Relaxed surfaces of SrSc2Se4 (P2/m)

Miller indices refer to the conventional cell with roughly a = 6.7 Å, b = 4.0 Å, c = 7.5 Å, beta = 107.0°. A slab's termination, or an adsorbate's site, needn't be the most stable one. Unless it was free, the lattice is the bulk crystal's, which may come from another functional.

A (111) slab (8 Sc, 16 Se and 4 Sr atoms), relaxed in r2SCAN+rVV10:
28
Lattice="7.7485 0 0 0.1443 8.4303 0 0 0 24.3167" pbc="T T F"
Se 3.993 7.771 7.345
Sr 2.154 1.829 7.741
Se 0.173 7.955 7.694
Se 0.122 4.26 7.941
Se 4.019 4.227 8.037
Sc 5.923 6.177 8.03
Sc 2.081 6.127 8.129
Se 5.862 6.159 10.644
Sr 7.712 0.052 10.657
Sc 3.928 4.218 10.713
Sc 7.808 4.2 10.71
Se 2.03 6.108 10.738
Se 2.002 2.312 10.81
Se 5.819 2.378 10.883
Se 7.788 4.218 13.433
Se 3.857 4.283 13.507
Se 3.829 0.488 13.578
Sc 1.931 2.377 13.604
Sc 5.8 2.395 13.606
Se 7.745 0.436 13.673
Sr 5.895 6.544 13.66
Sc 3.777 0.469 16.187
Sc 7.685 0.418 16.287
Se 1.84 2.368 16.279
Se 5.737 2.335 16.376
Sr 3.705 4.766 16.576
Se 5.83 7.071 16.623
Se 2.01 7.255 16.971

A (110) slab (16 Sc, 32 Se and 8 Sr atoms), relaxed in r2SCAN+rVV10:
56
Lattice="7.7485 0 0 -3.7799 14.3883 0 0 0 28.8692" pbc="T T F"
Se 4.021 11.215 7.624
Sr 3.807 14.35 7.839
Se 5.905 2.368 8.27
Se 0.136 9.701 8.392
Se 1.982 2.045 8.541
Sc 2.064 11.117 9.397
Sc 3.995 3.585 9.532
Sc -1.736 11.184 9.455
Sc 0.077 3.601 9.63
Se 2.063 5.364 10.158
Se 0.239 12.857 10.175
Se 5.888 5.375 10.262
Se 3.984 12.933 10.504
Sr 0.062 7.701 10.681
Sr 2.083 0.539 11.16
Se 2.172 9.899 11.748
Se -1.754 9.974 11.81
Se 4.083 2.635 11.97
Se 0.128 2.651 12.056
Sc 4.105 11.635 12.744
Sc 2.114 4.404 12.762
Sc 5.998 4.411 12.766
Sc 0.247 11.618 12.756
Se 0.177 6.112 13.547
Se 4.092 6.038 13.619
Se -1.677 13.279 13.691
Se 2.186 13.258 13.696
Sr 2.164 8.267 14.283
Sr 4.083 1.064 14.587
Se 4.144 10.441 15.178
Se 0.281 10.462 15.173
Se 6.07 3.22 15.322
Se 2.155 3.294 15.251
Sc 0.249 4.921 16.104
Sc 4.133 4.928 16.107
Sc -1.638 12.085 16.125
Sc 2.22 12.103 16.113
Se -1.629 6.68 16.813
Se 2.164 6.697 16.9
Se -3.527 13.746 17.06
Se 0.296 13.821 17.122
Sr 4.164 8.793 17.709
Sr 6.186 1.63 18.188
Se -1.517 10.787 18.365
Se 0.359 3.957 18.607
Se 4.184 3.967 18.711
Se 2.229 10.863 18.694
Sc 6.17 5.731 19.239
Sc 2.252 5.747 19.337
Sc 4.203 12.536 19.414
Sc 0.403 12.604 19.472
Se 4.265 7.287 20.328
Se 2.331 14.019 20.477
Se 0.342 6.964 20.6
Sr -1.34 9.37 21.031
Se -1.554 12.505 21.245
